Relaxed structures from a DFT study of Au on Cu's site at the 1/2⟨110⟩ edge dislocation in Cu (Fm-3m)

They can include metastable forms and reference structures, such as a clean host or a free molecule. Learned potentials proposed many of the starting structures, and made any amorphous part.

The defect in the dipole's cell (AuCu743), relaxed in PBEsol with the first 500 atoms held:
744
Lattice="39.2928 0 0 0.0652 24.6673 2.1821 0 0 8.7284" pbc="T T T"
Cu 5.089 1.185 0.643
Cu 7.713 1.241 0.63
Cu 12.999 1.242 0.629
Cu 15.63 1.194 0.639
Cu 10.354 1.254 0.627
Cu 18.799 7.198 0.646
Cu 33.928 0.782 0.716
Cu 36.534 0.855 0.705
Cu 39.145 0.963 0.687
Cu 2.47 1.083 0.664
Cu 4.413 7.314 0.707
Cu 16.393 7.328 0.745
Cu 6.801 7.376 0.841
Cu 14.007 7.36 0.882
Cu 9.194 7.347 0.952
Cu 11.606 7.337 0.968
Cu 11.69 3.262 1.247
Cu 1.09 3.043 1.344
Cu 3.714 3.163 1.313
Cu 6.355 3.248 1.277
Cu 14.358 3.248 1.267
Cu 17.007 3.177 1.303
Cu 9.016 3.266 1.251
Cu 25.071 9.005 1.345
Cu 27.552 8.967 1.328
Cu 30.038 8.955 1.322
Cu 32.524 8.962 1.328
Cu 35.009 8.998 1.342
Cu 32.599 2.797 1.386
Cu 35.184 2.846 1.381
Cu 37.776 2.931 1.367
Cu 22.6 9.085 1.366
Cu 37.483 9.075 1.36
Cu 0.648 9.191 1.385
Cu 20.147 9.207 1.397
Cu 3.089 9.328 1.43
Cu 17.708 9.346 1.448
Cu 34.923 15.206 1.37
Cu 37.361 15.303 1.44
Cu 5.526 9.432 1.498
Cu 15.269 9.433 1.52
Cu 0.508 15.44 1.487
Cu 2.964 15.559 1.514
Cu 5.437 15.64 1.531
Cu 7.921 15.679 1.546
Cu 12.893 15.679 1.548
Cu 10.399 9.442 1.607
Cu 12.832 9.444 1.587
Cu 7.966 9.455 1.571
Cu 10.407 15.689 1.554
Cu 10.356 5.27 1.825
Cu 13.034 5.269 1.841
Cu 4.961 5.233 1.935
Cu 15.742 5.24 1.909
Cu 7.671 5.276 1.856
Cu 21.044 5.02 2.031
Cu 38.989 5.01 2.039
Cu 2.3 5.124 2.001
Cu 18.425 5.138 1.986
Cu 28.745 4.833 2.072
Cu 31.298 4.831 2.073
Cu 23.625 4.925 2.056
Cu 26.189 4.862 2.068
Cu 33.853 4.858 2.071
Cu 36.414 4.918 2.061
Cu 31.277 11.031 2.054
Cu 33.744 11.046 2.075
Cu 36.209 11.102 2.103
Cu 38.665 11.208 2.132
Cu 1.818 11.341 2.164
Cu 4.266 11.46 2.203
Cu 6.72 11.522 2.248
Cu 16.533 11.468 2.212
Cu 36.041 17.319 2.158
Cu 38.456 17.451 2.243
Cu 35.344 23.451 2.234
Cu 37.963 23.549 2.213
Cu 1.288 23.669 2.191
Cu 3.9 23.779 2.171
Cu 6.506 23.856 2.16
Cu 9.114 23.892 2.158
Cu 11.727 23.894 2.159
Cu 14.338 23.862 2.16
Cu 9.175 11.532 2.286
Cu 11.625 11.528 2.291
Cu 14.078 11.518 2.26
Cu 1.626 17.575 2.27
Cu 4.123 17.67 2.273
Cu 6.636 17.729 2.274
Cu 14.188 17.732 2.275
Cu 9.154 17.755 2.276
Cu 11.671 17.755 2.277
Cu 3.779 1.138 2.835
Cu 6.399 1.22 2.817
Cu 14.316 1.224 2.814
Cu 9.031 1.251 2.81
Cu 11.678 1.251 2.809
Cu 24.998 6.94 2.784
Cu 27.512 6.899 2.781
Cu 30.03 6.886 2.78
Cu 32.547 6.896 2.782
Cu 35.064 6.934 2.784
Cu 22.495 7.017 2.787
Cu 37.572 7.008 2.784
Cu 0.765 7.115 2.794
Cu 20.02 7.13 2.805
Cu 3.209 7.248 2.841
Cu 34.956 13.138 2.828
Cu 35.231 0.814 2.894
Cu 37.838 0.906 2.879
Cu 1.16 1.023 2.858
Cu 17.591 7.269 2.869
Cu 37.408 13.226 2.871
Cu 0.561 13.357 2.907
Cu 3.01 13.484 2.937
Cu 5.608 7.36 2.953
Cu 15.2 7.36 2.996
Cu 5.47 13.57 2.965
Cu 7.936 13.607 2.993
Cu 10.403 13.612 3.007
Cu 12.869 13.604 2.997
Cu 15.334 13.572 2.97
Cu 0.148 19.567 3.039
Cu 2.738 19.674 3.008
Cu 5.306 19.753 2.991
Cu 7.864 19.8 2.985
Cu 10.417 19.815 2.985
Cu 12.971 19.803 2.987
Cu 12.81 7.347 3.118
Cu 7.995 7.365 3.088
Cu 36.807 19.45 3.092
Cu 10.399 7.336 3.155
Cu 7.683 3.263 3.444
Cu 10.353 3.264 3.428
Cu 13.026 3.259 3.437
Cu 39.077 2.984 3.539
Cu 2.4 3.104 3.512
Cu 18.324 3.12 3.504
Cu 5.032 3.214 3.477
Cu 15.685 3.222 3.467
Cu 23.833 9.04 3.537
Cu 26.311 8.982 3.518
Cu 28.795 8.958 3.506
Cu 31.281 8.956 3.506
Cu 33.767 8.975 3.517
Cu 36.248 9.031 3.533
Cu 31.308 2.786 3.568
Cu 33.891 2.817 3.567
Cu 36.479 2.884 3.558
Cu 21.371 9.142 3.562
Cu 38.715 9.129 3.553
Cu 1.87 9.259 3.587
Cu 18.926 9.278 3.602
Cu 4.307 9.389 3.643
Cu 36.143 15.245 3.589
Cu 38.58 15.371 3.648
Cu 14.05 9.445 3.74
Cu 16.489 9.4 3.664
Cu 6.747 9.452 3.719
Cu 1.733 15.503 3.684
Cu 4.199 15.605 3.705
Cu 6.678 15.664 3.721
Cu 9.164 15.687 3.733
Cu 11.65 15.686 3.735
Cu 14.135 15.665 3.723
Cu 38.032 21.527 3.731
Cu 1.356 21.648 3.703
Cu 3.956 21.751 3.683
Cu 6.545 21.821 3.673
Cu 14.296 21.827 3.674
Cu 9.128 21.856 3.671
Cu 11.711 21.858 3.672
Cu 9.183 9.448 3.778
Cu 11.615 9.441 3.786
Cu 35.399 21.422 3.766
Cu 9.018 5.274 4.016
Cu 11.693 5.269 4.009
Cu 17.093 5.196 4.133
Cu 6.315 5.265 4.074
Cu 14.385 5.262 4.051
Cu 24.909 4.889 4.246
Cu 35.132 4.884 4.25
Cu 22.338 4.968 4.228
Cu 37.699 4.961 4.234
Cu 0.993 5.065 4.204
Cu 19.741 5.077 4.194
Cu 3.622 5.183 4.154
Cu 32.511 11.035 4.245
Cu 27.468 4.844 4.253
Cu 30.021 4.828 4.255
Cu 32.575 4.841 4.255
Cu 34.978 11.068 4.271
Cu 37.438 11.149 4.3
Cu 0.595 11.273 4.329
Cu 34.846 17.277 4.274
Cu 5.203 23.822 4.347
Cu 7.809 23.879 4.34
Cu 10.42 23.897 4.341
Cu 13.033 23.882 4.341
Cu 3.041 11.406 4.365
Cu 17.758 11.419 4.373
Cu 5.492 11.499 4.407
Cu 15.305 11.501 4.418
Cu 37.243 17.382 4.391
Cu 0.389 17.517 4.444
Cu 34.033 23.419 4.424
Cu 36.653 23.495 4.406
Cu 39.272 23.609 4.384
Cu 2.595 23.727 4.363
Cu 7.948 11.531 4.452
Cu 10.4 11.53 4.475
Cu 12.851 11.526 4.461
Cu 2.872 17.626 4.455
Cu 5.379 17.704 4.455
Cu 7.895 17.745 4.457
Cu 12.93 17.747 4.459
Cu 10.413 17.758 4.459
Cu 2.47 1.083 5.029
Cu 5.089 1.185 5.007
Cu 7.713 1.241 4.994
Cu 12.999 1.242 4.993
Cu 15.63 1.194 5.003
Cu 10.354 1.254 4.991
Cu 26.254 6.915 4.964
Cu 28.771 6.889 4.962
Cu 31.288 6.888 4.963
Cu 33.806 6.911 4.966
Cu 23.744 6.974 4.967
Cu 36.32 6.966 4.966
Cu 21.253 7.069 4.975
Cu 38.819 7.058 4.969
Cu 1.993 7.179 4.992
Cu 18.799 7.198 5.011
Cu 33.728 13.119 4.987
Cu 36.183 13.174 5.033
Cu 33.928 0.782 5.08
Cu 36.534 0.855 5.07
Cu 39.145 0.963 5.051
Cu 4.413 7.314 5.071
Cu 16.393 7.328 5.109
Cu 38.631 13.289 5.072
Cu 1.784 13.423 5.105
Cu 4.239 13.533 5.133
Cu 6.801 7.376 5.206
Cu 14.007 7.36 5.246
Cu 6.703 13.594 5.162
Cu 9.17 13.612 5.185
Cu 11.636 13.61 5.187
Cu 14.101 13.593 5.167
Cu 38.132 19.508 5.243
Cu 1.447 19.623 5.204
Cu 4.023 19.717 5.18
Cu 6.586 19.781 5.169
Cu 9.141 19.811 5.166
Cu 11.694 19.812 5.167
Cu 14.249 19.785 5.171
Cu 9.194 7.347 5.316
Cu 11.606 7.337 5.332
Cu 35.464 19.403 5.313
Cu 6.355 3.248 5.641
Cu 14.358 3.248 5.632
Cu 9.016 3.266 5.615
Cu 11.69 3.262 5.612
Cu 35.184 2.846 5.746
Cu 37.776 2.931 5.731
Cu 1.09 3.043 5.708
Cu 3.714 3.163 5.677
Cu 17.007 3.177 5.668
Cu 25.071 9.005 5.709
Cu 27.552 8.967 5.693
Cu 30.038 8.955 5.686
Cu 32.524 8.962 5.692
Cu 35.009 8.998 5.707
Cu 22.6 9.085 5.73
Cu 37.483 9.075 5.724
Cu 34.923 15.206 5.734
Cu 32.599 2.797 5.75
Cu 0.648 9.191 5.75
Cu 20.147 9.207 5.761
Cu 3.089 9.328 5.794
Cu 17.708 9.346 5.812
Cu 37.361 15.303 5.804
Cu 5.526 9.432 5.862
Cu 15.269 9.433 5.884
Cu 7.966 9.455 5.936
Cu 0.508 15.44 5.851
Cu 2.964 15.559 5.878
Cu 5.437 15.64 5.896
Cu 7.921 15.679 5.91
Cu 10.407 15.689 5.918
Cu 12.893 15.679 5.912
Cu 36.717 21.469 5.93
Cu 39.343 21.589 5.898
Cu 2.658 21.703 5.874
Cu 5.251 21.791 5.859
Cu 7.837 21.843 5.854
Cu 13.003 21.847 5.855
Cu 10.42 21.861 5.854
Cu 10.399 9.442 5.971
Cu 12.832 9.444 5.951
Cu 7.671 5.276 6.22
Cu 10.356 5.27 6.189
Cu 13.034 5.268 6.205
Cu 18.425 5.138 6.35
Cu 4.961 5.233 6.299
Cu 15.742 5.24 6.273
Cu 28.745 4.833 6.436
Cu 31.298 4.831 6.437
Cu 23.625 4.925 6.421
Cu 26.189 4.862 6.432
Cu 33.853 4.858 6.435
Cu 36.414 4.918 6.425
Cu 21.044 5.02 6.395
Cu 38.989 5.01 6.403
Cu 2.3 5.124 6.365
Cu 31.277 11.031 6.418
Cu 33.744 11.046 6.439
Cu 36.209 11.102 6.468
Cu 38.665 11.208 6.496
Cu 1.818 11.341 6.528
Cu 36.041 17.319 6.522
Cu 3.9 23.779 6.536
Cu 6.506 23.856 6.524
Cu 9.114 23.892 6.523
Cu 11.727 23.894 6.523
Cu 14.338 23.862 6.525
Cu 4.266 11.46 6.567
Cu 6.72 11.522 6.612
Cu 9.175 11.532 6.65
Cu 14.078 11.518 6.624
Cu 16.533 11.468 6.577
Cu 38.456 17.451 6.607
Cu 1.626 17.575 6.634
Cu 4.123 17.67 6.637
Cu 6.636 17.729 6.638
Cu 14.188 17.732 6.639
Cu 9.154 17.755 6.641
Cu 11.671 17.755 6.642
Cu 35.344 23.451 6.598
Cu 37.963 23.549 6.577
Cu 1.288 23.669 6.555
Cu 11.625 11.528 6.655
Cu 24.998 6.94 7.148
Cu 27.512 6.899 7.145
Cu 30.03 6.886 7.144
Cu 32.547 6.896 7.146
Cu 35.064 6.934 7.148
Cu 37.572 7.008 7.148
Cu 37.838 0.906 7.243
Cu 1.16 1.023 7.222
Cu 3.779 1.138 7.199
Cu 6.399 1.22 7.181
Cu 14.316 1.224 7.178
Cu 9.031 1.251 7.173
Cu 11.678 1.251 7.173
Cu 22.495 7.017 7.151
Cu 0.765 7.115 7.157
Cu 20.02 7.13 7.168
Cu 3.209 7.248 7.204
Cu 17.591 7.269 7.233
Cu 34.956 13.138 7.192
Cu 37.408 13.226 7.235
Cu 35.231 0.814 7.258
Cu 5.608 7.36 7.316
Cu 0.561 13.357 7.271
Cu 3.01 13.484 7.302
Cu 5.47 13.57 7.33
Cu 15.334 13.572 7.334
Cu 7.864 19.8 7.349
Cu 10.417 19.815 7.349
Cu 15.2 7.36 7.36
Cu 7.936 13.607 7.357
Cu 10.403 13.612 7.371
Cu 12.869 13.604 7.362
Cu 0.148 19.567 7.403
Cu 2.738 19.674 7.372
Cu 5.306 19.753 7.355
Cu 12.971 19.803 7.351
Cu 10.399 7.336 7.519
Cu 12.809 7.347 7.482
Cu 7.995 7.365 7.452
Cu 36.807 19.45 7.456
Cu 5.032 3.214 7.841
Cu 15.685 3.222 7.83
Cu 7.683 3.263 7.808
Cu 10.353 3.264 7.792
Cu 13.026 3.259 7.801
Cu 31.308 2.786 7.932
Cu 33.891 2.817 7.931
Cu 36.479 2.884 7.921
Cu 39.077 2.984 7.902
Cu 2.4 3.104 7.875
Cu 18.324 3.12 7.868
Cu 23.833 9.04 7.901
Cu 26.311 8.982 7.882
Cu 28.795 8.958 7.869
Cu 31.281 8.956 7.869
Cu 33.767 8.975 7.881
Cu 36.248 9.031 7.896
Cu 21.371 9.142 7.926
Cu 38.715 9.129 7.917
Cu 1.87 9.259 7.951
Cu 18.926 9.278 7.965
Cu 4.307 9.389 8.007
Cu 16.489 9.4 8.028
Cu 36.143 15.245 7.954
Cu 38.58 15.371 8.013
Cu 1.733 15.503 8.049
Cu 3.956 21.751 8.048
Cu 6.545 21.821 8.037
Cu 14.296 21.827 8.038
Cu 9.128 21.856 8.036
Cu 11.711 21.858 8.036
Cu 9.183 9.448 8.142
Cu 14.05 9.445 8.104
Cu 6.747 9.452 8.083
Cu 4.199 15.605 8.07
Cu 6.678 15.664 8.086
Cu 9.164 15.687 8.098
Cu 11.65 15.686 8.099
Cu 14.135 15.665 8.088
Cu 35.399 21.422 8.13
Cu 38.032 21.527 8.095
Cu 1.356 21.648 8.067
Cu 11.615 9.441 8.15
Cu 6.315 5.265 8.438
Cu 9.018 5.274 8.38
Cu 11.693 5.269 8.373
Cu 14.385 5.262 8.414
Cu 3.622 5.183 8.518
Cu 17.093 5.196 8.497
Cu 27.468 4.844 8.616
Cu 30.021 4.828 8.618
Cu 32.575 4.841 8.619
Cu 24.909 4.889 8.609
Cu 35.132 4.884 8.613
Cu 22.338 4.968 8.592
Cu 37.699 4.961 8.597
Cu 0.993 5.065 8.568
Cu 19.741 5.077 8.558
Cu 32.511 11.035 8.608
Cu 34.978 11.068 8.635
Cu 34.846 17.277 8.638
Cu 37.438 11.149 8.663
Cu 0.595 11.273 8.693
Cu 3.041 11.406 8.729
Cu 17.758 11.419 8.737
Cu 39.272 23.609 8.749
Cu 2.595 23.727 8.727
Cu 5.203 23.822 8.711
Cu 7.809 23.879 8.705
Cu 10.42 23.897 8.706
Cu 13.033 23.882 8.706
Cu 5.492 11.499 8.771
Cu 7.948 11.531 8.816
Cu 10.4 11.53 8.839
Cu 12.851 11.526 8.825
Cu 15.305 11.501 8.782
Cu 37.243 17.382 8.756
Cu 0.389 17.517 8.809
Cu 2.872 17.626 8.82
Cu 5.379 17.704 8.82
Cu 7.895 17.745 8.822
Cu 12.93 17.747 8.823
Cu 10.413 17.758 8.824
Cu 34.033 23.419 8.789
Cu 36.653 23.495 8.771
Cu 26.254 6.915 9.328
Cu 28.771 6.889 9.326
Cu 31.288 6.888 9.327
Cu 33.806 6.911 9.329
Cu 23.744 6.974 9.331
Cu 36.32 6.966 9.33
Cu 21.253 7.069 9.338
Cu 38.819 7.058 9.332
Cu 1.993 7.179 9.356
Cu 33.728 13.119 9.352
Cu 36.183 13.174 9.398
Cu 38.631 13.289 9.437
Cu 1.784 13.423 9.47
Cu 4.239 13.533 9.498
Cu 6.703 13.594 9.527
Cu 9.17 13.612 9.549
Cu 14.101 13.593 9.532
Cu 4.023 19.717 9.545
Cu 6.586 19.781 9.534
Cu 9.141 19.811 9.531
Cu 11.694 19.812 9.532
Cu 14.249 19.785 9.536
Cu 11.636 13.61 9.552
Cu 38.132 19.508 9.608
Cu 1.447 19.623 9.568
Cu 35.464 19.403 9.677
Cu 2.658 21.703 10.239
Cu 5.251 21.791 10.224
Cu 7.837 21.843 10.218
Cu 13.003 21.847 10.22
Cu 10.42 21.861 10.219
Cu 36.717 21.469 10.295
Cu 39.343 21.589 10.263
Cu 26.098 0.794 0.71
Cu 28.715 0.762 0.717
Cu 31.324 0.754 0.718
Cu 23.486 0.869 0.699
Cu 20.867 0.981 0.683
Cu 18.248 1.099 0.66
Cu 19.636 3.059 1.338
Cu 27.433 2.803 1.383
Cu 30.018 2.787 1.386
Cu 22.249 2.942 1.362
Cu 24.846 2.854 1.377
Cu 25.18 15.189 1.366
Cu 22.733 15.288 1.433
Cu 20.298 15.448 1.481
Cu 15.374 15.643 1.532
Cu 17.845 15.567 1.51
Cu 28.844 17.308 1.91
Cu 31.259 17.297 1.921
Cu 26.438 17.283 2.001
Cu 33.654 17.267 2.022
Cu 28.811 11.035 2.053
Cu 23.882 11.106 2.108
Cu 26.346 11.051 2.076
Cu 21.427 11.216 2.137
Cu 18.982 11.357 2.171
Cu 24.036 17.247 2.176
Cu 21.639 17.457 2.237
Cu 27.456 23.428 2.249
Cu 32.723 23.402 2.247
Cu 24.805 23.469 2.228
Cu 22.166 23.577 2.212
Cu 19.552 23.687 2.19
Cu 16.943 23.792 2.171
Cu 19.185 17.585 2.265
Cu 16.695 17.677 2.271
Cu 30.09 23.399 2.251
Cu 16.939 1.152 2.831
Cu 25.143 13.138 2.83
Cu 27.597 13.121 2.781
Cu 30.049 13.114 2.763
Cu 32.5 13.111 2.784
Cu 24.792 0.82 2.885
Cu 27.4 0.765 2.893
Cu 30.019 0.752 2.9
Cu 32.628 0.764 2.901
Cu 22.181 0.915 2.872
Cu 19.559 1.039 2.854
Cu 22.688 13.224 2.873
Cu 20.243 13.368 2.906
Cu 17.793 13.493 2.938
Cu 20.67 19.581 3.039
Cu 18.088 19.685 3.008
Cu 15.526 19.761 2.993
Cu 23.283 19.446 3.14
Cu 26.123 19.39 3.243
Cu 28.771 19.379 3.237
Cu 31.424 19.369 3.225
Cu 34.114 19.374 3.171
Cu 20.947 2.996 3.532
Cu 26.398 15.201 3.506
Cu 28.835 15.203 3.453
Cu 31.267 15.195 3.458
Cu 33.703 15.189 3.514
Cu 26.14 2.822 3.562
Cu 28.724 2.788 3.566
Cu 23.55 2.892 3.552
Cu 23.956 15.229 3.596
Cu 21.52 15.376 3.643
Cu 19.075 15.513 3.679
Cu 16.612 15.611 3.704
Cu 22.087 21.543 3.734
Cu 19.476 21.664 3.703
Cu 16.88 21.763 3.684
Cu 24.746 21.422 3.755
Cu 27.442 21.403 3.81
Cu 30.095 21.387 3.816
Cu 32.753 21.38 3.8
Cu 27.644 17.297 4.122
Cu 30.055 17.306 4.085
Cu 32.46 17.279 4.144
Cu 27.579 11.041 4.244
Cu 30.045 11.03 4.232
Cu 25.114 11.073 4.275
Cu 22.653 11.156 4.305
Cu 20.204 11.287 4.335
Cu 25.25 17.284 4.259
Cu 15.64 23.832 4.347
Cu 22.85 17.373 4.393
Cu 20.419 17.526 4.438
Cu 26.118 23.424 4.411
Cu 28.77 23.405 4.434
Cu 31.409 23.397 4.434
Cu 23.491 23.502 4.393
Cu 20.862 23.626 4.383
Cu 18.247 23.743 4.362
Cu 17.944 17.636 4.451
Cu 15.443 17.708 4.455
Cu 28.826 13.113 4.948
Cu 20.873 0.975 5.045
Cu 18.25 1.098 5.024
Cu 26.371 13.126 4.984
Cu 31.275 13.111 4.951
Cu 23.914 13.174 5.037
Cu 26.097 0.79 5.073
Cu 28.707 0.752 5.077
Cu 31.322 0.752 5.082
Cu 23.487 0.867 5.062
Cu 21.465 13.297 5.072
Cu 19.019 13.436 5.104
Cu 16.564 13.539 5.136
Cu 21.976 19.515 5.245
Cu 19.376 19.636 5.202
Cu 16.806 19.727 5.181
Cu 24.681 19.41 5.321
Cu 27.434 19.375 5.403
Cu 30.094 19.374 5.417
Cu 32.763 19.366 5.387
Cu 30.054 15.2 5.631
Cu 27.433 2.801 5.746
Cu 30.016 2.783 5.749
Cu 22.25 2.942 5.725
Cu 24.846 2.853 5.74
Cu 19.638 3.058 5.701
Cu 25.179 15.207 5.731
Cu 27.624 15.192 5.652
Cu 32.485 15.188 5.663
Cu 22.737 15.301 5.804
Cu 20.3 15.45 5.846
Cu 15.374 15.643 5.896
Cu 17.846 15.567 5.874
Cu 26.082 21.396 5.947
Cu 23.417 21.478 5.912
Cu 20.783 21.603 5.898
Cu 18.178 21.716 5.875
Cu 15.587 21.8 5.86
Cu 28.759 21.388 5.996
Cu 31.424 21.381 5.993
Cu 34.078 21.392 5.967
Cu 28.851 17.304 6.273
Cu 31.261 17.296 6.285
Cu 28.813 11.032 6.416
Cu 26.346 11.05 6.439
Cu 26.454 17.265 6.355
Cu 33.655 17.267 6.387
Cu 23.882 11.106 6.472
Cu 21.426 11.217 6.501
Cu 18.981 11.357 6.535
Cu 24.06 17.319 6.505
Cu 16.944 23.791 6.535
Cu 21.645 17.457 6.603
Cu 19.187 17.585 6.629
Cu 16.696 17.677 6.635
Cu 27.434 23.404 6.602
Cu 30.085 23.395 6.615
Cu 32.723 23.402 6.613
Cu 24.805 23.462 6.583
Cu 22.181 23.561 6.569
Cu 19.557 23.684 6.554
Cu 27.602 13.11 7.143
Cu 30.05 13.113 7.128
Cu 32.501 13.111 7.149
Cu 22.178 0.922 7.237
Cu 19.561 1.038 7.217
Cu 16.94 1.151 7.195
Cu 25.143 13.134 7.191
Cu 22.686 13.225 7.236
Cu 30.015 0.749 7.261
Cu 24.793 0.826 7.252
Cu 27.405 0.772 7.259
Cu 32.626 0.763 7.264
Cu 20.242 13.369 7.27
Cu 17.793 13.493 7.302
Cu 23.279 19.46 7.417
Cu 20.668 19.58 7.398
Cu 18.088 19.685 7.372
Cu 15.526 19.761 7.357
Cu 26.089 19.373 7.501
Cu 34.113 19.375 7.536
Cu 28.761 19.376 7.593
Cu 31.423 19.369 7.59
Cu 28.839 15.2 7.817
Cu 31.268 15.196 7.823
Cu 26.141 2.824 7.927
Cu 28.726 2.79 7.93
Cu 23.55 2.894 7.917
Cu 20.945 2.999 7.897
Cu 23.955 15.227 7.946
Cu 26.411 15.172 7.864
Cu 33.703 15.189 7.878
Cu 21.52 15.377 8.009
Cu 19.075 15.513 8.043
Cu 16.881 21.762 8.048
Cu 16.612 15.611 8.068
Cu 22.095 21.546 8.087
Cu 24.748 21.461 8.09
Cu 19.478 21.663 8.067
Cu 27.416 21.389 8.157
Cu 30.089 21.383 8.177
Cu 32.752 21.38 8.164
Cu 30.056 17.307 8.449
Cu 27.649 17.296 8.487
Cu 32.46 17.28 8.509
Cu 27.58 11.038 8.608
Cu 30.044 11.032 8.597
Cu 25.114 11.07 8.638
Cu 25.271 17.201 8.591
Cu 22.652 11.154 8.669
Cu 20.203 11.286 8.699
Cu 22.861 17.378 8.745
Cu 20.867 23.625 8.743
Cu 18.249 23.741 8.725
Cu 15.641 23.832 8.711
Cu 20.423 17.525 8.802
Cu 17.945 17.635 8.815
Cu 15.443 17.708 8.819
Cu 26.123 23.435 8.781
Cu 28.759 23.398 8.791
Cu 31.405 23.394 8.796
Cu 23.489 23.515 8.762
Cu 26.373 13.118 9.349
Cu 28.824 13.117 9.314
Cu 31.274 13.111 9.316
Cu 23.914 13.168 9.397
Cu 21.463 13.292 9.435
Cu 19.018 13.435 9.469
Cu 16.564 13.539 9.5
Cu 16.806 19.727 9.545
Cu 21.955 19.522 9.6
Cu 19.376 19.636 9.567
Au 24.702 19.407 9.7
Cu 27.457 19.383 9.771
Cu 30.09 19.375 9.779
Cu 32.762 19.366 9.752
Cu 27.617 15.202 10.019
Cu 30.05 15.203 9.996
Cu 32.484 15.189 10.027
Cu 18.176 21.716 10.239
Cu 15.586 21.799 10.224
Cu 34.079 21.392 10.331
Cu 23.376 21.528 10.307
Cu 20.777 21.608 10.261
Cu 28.767 21.397 10.358
Cu 31.423 21.381 10.356
Cu 26.136 21.454 10.354
